Relaxed point defects in BaSrTiO4 (P4/nmm)

Each is one defect in a periodic cell, named by the atoms that it adds and removes. Nearby atoms may have rearranged, and its site needn't be the most stable one. Unless it was free, the lattice is the bulk crystal's, which may come from another functional.

Sr in place of one Ti atom (Ba16O64Sr17Ti15, charge -2), relaxed in r2SCAN:
112
Lattice="7.9002 7.9002 0 -7.9002 7.9002 0 0 0 12.9689" pbc="T T T"
O -6.905 8.891 0.918
O -2.96 4.939 1.345
O 4.94 4.939 1.345
O 0.985 4.97 1.339
O -2.931 8.886 1.34
O 0.988 8.888 1.311
O 4.894 8.886 1.331
O 0.985 12.799 1.335
Ba -1.002 2.97 1.405
Ba 2.977 2.976 1.407
Ba -4.929 6.9 1.407
Ba -0.989 6.912 1.399
Ba 2.963 6.908 1.398
Ba 6.904 6.905 1.405
Ba -0.993 10.863 1.399
Ba 2.966 10.866 1.398
Sr 0.99 0.989 3.266
Ti -2.965 4.935 3.418
Ti 4.937 4.939 3.417
O -1.001 4.968 3.395
Ti 0.984 5.006 3.402
O 2.981 4.976 3.391
O -2.926 6.896 3.394
O 4.907 6.898 3.394
O 0.988 6.964 3.355
Ti -2.894 8.886 3.41
O -0.935 8.887 3.355
Ti 0.987 8.887 3.362
O 2.912 8.887 3.355
Ti 4.869 8.886 3.404
O 6.669 8.895 3.444
O 0.989 10.811 3.354
O -2.928 10.879 3.393
O 4.902 10.879 3.393
O -1.002 12.804 3.397
Ti 0.985 12.77 3.402
O 2.98 12.803 3.393
O 1 3.207 3.478
O -4.694 8.887 3.484
O 0.992 14.57 3.463
Sr -0.97 2.939 5.168
Sr 2.955 2.96 5.165
Sr -4.955 6.92 5.166
Sr -0.964 6.932 5.171
Sr 2.938 6.933 5.169
Sr 6.937 6.942 5.169
Sr -0.965 10.84 5.17
Sr 2.939 10.84 5.169
O -2.965 4.939 5.363
O 4.93 4.932 5.363
O 0.991 5.111 5.389
O -2.784 8.888 5.391
O 0.988 8.888 5.359
O 4.777 8.887 5.385
O 0.991 12.668 5.387
O 0.936 0.967 5.635
O -1.042 3.019 7.624
O -4.884 6.861 7.622
O -0.979 6.919 7.642
O 2.953 6.923 7.641
O 2.953 10.849 7.64
O -4.888 10.909 7.621
O -0.977 10.854 7.642
O -1.046 14.751 7.625
Sr -2.962 4.935 7.8
Sr 4.938 4.937 7.8
Sr 0.986 4.969 7.806
Sr -2.93 8.886 7.808
Sr 0.986 8.885 7.81
Sr 4.905 8.886 7.806
Sr 0.986 12.803 7.806
Sr 0.988 0.987 7.885
O 0.987 2.994 9.543
O -4.904 8.886 9.545
O 6.879 8.886 9.539
O 0.987 14.778 9.54
Ti -1.002 2.975 9.562
Ti 2.976 2.975 9.562
O -0.993 4.946 9.585
O 2.967 4.945 9.58
Ti -4.924 6.897 9.562
O -2.954 6.905 9.582
Ti -0.988 6.911 9.595
O 0.987 6.909 9.592
Ti 2.962 6.911 9.594
O 4.927 6.906 9.583
Ti 6.898 6.897 9.562
O -0.99 8.886 9.592
O 2.963 8.886 9.593
O -2.954 10.866 9.581
Ti -0.988 10.861 9.594
O 0.987 10.862 9.591
Ti 2.962 10.861 9.593
O 4.927 10.866 9.582
O -0.993 12.826 9.585
O 2.967 12.827 9.58
Ba -6.914 8.884 11.452
O -1.007 2.98 11.564
O 2.981 2.981 11.563
Ba -2.965 4.935 11.572
Ba 0.988 4.922 11.577
Ba 4.936 4.935 11.572
O -4.918 6.891 11.563
O -0.99 6.91 11.594
O 2.963 6.909 11.593
O 6.892 6.892 11.563
Ba -2.979 8.888 11.577
Ba 0.986 8.885 11.582
Ba 4.954 8.888 11.576
O -0.989 10.863 11.594
O 2.962 10.863 11.592
Ba 0.988 12.854 11.576

Sr in place of one Ti atom (Ba16O64Sr17Ti15, charge -1, atomic moments summing to 0.9 μB), loosely relaxed in r2SCAN:
112
Lattice="7.9002 7.9002 0 -7.9002 7.9002 0 0 0 12.9689" pbc="T T T"
O -6.907 8.891 0.962
O -2.961 4.939 1.343
O 4.939 4.938 1.343
O 0.988 8.887 1.312
O 4.907 8.886 1.343
O 0.986 12.813 1.348
Ba -1.032 3 1.412
O 0.986 4.953 1.355
Ba -4.897 6.871 1.413
Ba -0.981 6.921 1.397
Ba 2.954 6.92 1.396
Ba 6.872 6.875 1.411
O -2.945 8.886 1.351
Ba -4.894 10.904 1.415
Ba -0.982 10.853 1.396
Ba 2.954 10.853 1.395
Sr 0.99 0.989 3.237
Ti -2.965 4.935 3.418
Ti 4.937 4.939 3.418
O -1.004 4.968 3.395
Ti 0.984 5.003 3.406
O 2.983 4.974 3.392
O -2.927 6.894 3.394
O 4.906 6.895 3.394
O 0.988 6.961 3.352
Ti -2.895 8.886 3.414
O -0.938 8.887 3.35
Ti 0.987 8.887 3.36
O 2.914 8.887 3.353
Ti 4.869 8.886 3.409
O 0.989 10.813 3.352
O -2.928 10.881 3.392
O 4.902 10.881 3.392
O -1.004 12.805 3.395
Ti 0.984 12.771 3.403
O 2.982 12.803 3.392
O 0.997 3.197 3.524
O -4.703 8.887 3.518
O 6.679 8.892 3.474
O 0.992 14.579 3.495
Sr -1.024 2.992 5.157
Sr 3.003 3.007 5.157
Sr -4.908 6.87 5.157
Sr -0.953 6.942 5.173
Sr 2.927 6.941 5.172
Sr 6.885 6.886 5.157
Sr -0.954 10.831 5.173
Sr 2.928 10.831 5.171
O -2.964 4.936 5.363
O 4.933 4.934 5.363
O 0.991 5.124 5.388
O -2.776 8.89 5.388
O 0.988 8.888 5.353
O 4.775 8.889 5.383
O 0.991 12.664 5.384
O 0.947 0.964 5.576
O -1.013 2.988 7.613
O 2.984 2.982 7.612
O -4.912 6.887 7.612
O -0.984 6.914 7.642
O 2.96 6.919 7.641
O 6.883 6.882 7.613
O -0.982 10.859 7.641
O 2.958 10.854 7.64
Sr -2.962 4.935 7.807
Sr 4.939 4.939 7.807
Sr 0.986 4.965 7.804
Sr -2.934 8.886 7.805
Sr 0.987 8.886 7.806
Sr 4.909 8.885 7.805
Sr 0.986 12.807 7.804
Sr 0.989 0.989 7.885
O 6.904 8.886 9.549
O 0.987 14.802 9.547
Ti -1.001 2.975 9.564
O 0.987 2.971 9.551
Ti 2.976 2.976 9.562
O -0.99 4.938 9.578
O 2.964 4.938 9.573
Ti -4.924 6.897 9.562
O -2.961 6.909 9.575
Ti -0.986 6.913 9.59
O 0.987 6.909 9.586
Ti 2.96 6.914 9.59
O 4.935 6.909 9.577
Ti 6.899 6.898 9.564
O -4.928 8.886 9.55
O -0.99 8.886 9.586
O 2.963 8.886 9.588
O -2.961 10.864 9.573
Ti -0.986 10.859 9.589
O 0.987 10.863 9.586
Ti 2.96 10.859 9.589
O 4.935 10.863 9.574
O -0.99 12.834 9.578
O 2.964 12.834 9.573
Ba -6.912 8.886 11.466
O -0.998 2.97 11.572
O 2.972 2.971 11.572
Ba -2.964 4.936 11.558
Ba 0.987 4.922 11.575
Ba 4.937 4.937 11.558
O -4.929 6.901 11.571
O -0.992 6.907 11.587
O 2.965 6.905 11.586
O 6.903 6.903 11.571
Ba -2.978 8.886 11.575
Ba 0.987 8.886 11.579
Ba 4.949 8.886 11.575
O -0.993 10.865 11.586
O 2.965 10.866 11.585
Ba 0.987 12.851 11.574

Ti in place of one O atom (Ba16O63Sr16Ti17, charge +5, atomic moments summing to 0.9 μB), loosely relaxed in r2SCAN:
112
Lattice="7.9002 7.9002 0 -7.9002 7.9002 0 0 0 12.9689" pbc="T T T"
Ba -4.938 6.492 1.025
Ba -1.08 3.08 1.308
Ba 2.961 3.185 1.267
Ba 2.964 6.965 1.336
Ba 2.96 10.757 1.324
Ba -0.889 10.979 1.308
O -2.933 4.909 1.382
O 0.931 4.973 1.388
Ba -0.97 6.907 1.352
Ba 6.896 6.909 1.352
O 0.914 8.884 1.406
O 5.011 8.887 1.406
O 0.957 12.811 1.382
O -2.906 12.872 1.388
O -6.257 8.845 1.914
O -3.618 8.845 1.914
O 2.963 8.932 3.342
O -2.844 2.927 3.374
O 0.753 3.066 3.421
Ti -3.012 4.901 3.375
O 2.962 4.9 3.355
O -1.054 5.122 3.385
Ti 0.977 5.066 3.365
Ti 4.951 5.066 3.365
O -6.35 6.783 3.441
O -3.528 6.783 3.441
O 1.061 6.928 3.372
O 4.864 6.928 3.372
Ti -4.938 8.127 3.435
Ti 1.039 8.921 3.387
Ti 4.886 8.921 3.388
O 0.868 10.826 3.375
O -2.73 10.967 3.42
O 2.961 12.477 3.39
Ti 1.039 12.8 3.374
O -0.923 13.022 3.384
Ti 0.689 1.272 3.454
O -0.949 8.681 3.485
O 6.874 8.681 3.486
Ti -2.664 9.172 3.454
O -6.218 8.885 4.963
O -3.658 8.885 4.963
Sr -1.139 3.178 5.244
Sr -0.855 6.831 5.238
Sr 6.782 6.83 5.239
Sr 2.964 6.952 5.206
Sr 2.963 10.725 5.222
Sr -0.836 11.078 5.244
Sr 2.963 3.234 5.27
O 0.964 4.99 5.335
O 4.961 4.99 5.335
O 1.034 8.881 5.33
O 4.891 8.882 5.33
O -2.929 4.872 5.372
O 0.951 12.774 5.372
Sr -4.938 6.274 5.528
O -0.948 2.96 7.62
O 2.964 3.007 7.634
O 2.963 6.914 7.633
O -1.03 6.955 7.623
O -1.026 10.861 7.62
O 2.964 10.932 7.628
O -0.942 14.855 7.623
O -4.936 7.037 7.683
Sr -6.839 8.888 7.818
Sr -3.037 8.888 7.818
Sr 0.971 8.887 7.824
Sr 4.954 8.887 7.824
Sr -2.906 4.901 7.894
Sr 1.003 4.955 7.853
Sr 4.922 4.955 7.854
Sr 0.93 12.801 7.894
O -0.957 1 9.584
Ti -0.962 2.944 9.581
O -2.946 2.959 9.571
O 0.998 2.964 9.589
Ti 2.962 2.978 9.607
O -0.977 4.949 9.574
O -4.937 4.966 9.569
O 2.963 4.958 9.597
O -6.91 6.929 9.588
Ti -4.938 6.895 9.597
O -2.964 6.929 9.588
Ti -0.995 6.93 9.585
O 0.975 6.941 9.574
Ti 2.962 6.925 9.578
O 4.951 6.941 9.574
Ti 6.919 6.93 9.584
O -4.938 8.932 9.608
O -1.016 8.9 9.584
O 2.963 8.91 9.561
Ti -1.013 10.844 9.581
Ti 2.962 10.846 9.571
O -2.971 10.864 9.589
O 0.972 10.859 9.571
O -0.996 12.849 9.574
Ba 1 1.003 11.524
Ba -2.923 4.906 11.483
Ba 0.973 4.979 11.526
Ba 4.953 4.983 11.524
Ba -2.975 8.9 11.522
Ba 0.982 8.894 11.543
Ba 4.943 8.889 11.542
Ba 0.948 12.803 11.484
O -0.965 2.963 11.601
O 2.964 2.996 11.621
O -1.015 6.938 11.613
O 2.962 6.94 11.584
O -4.938 6.958 11.553
O -1.012 10.863 11.601
O 2.964 10.898 11.576
O -0.956 14.838 11.613
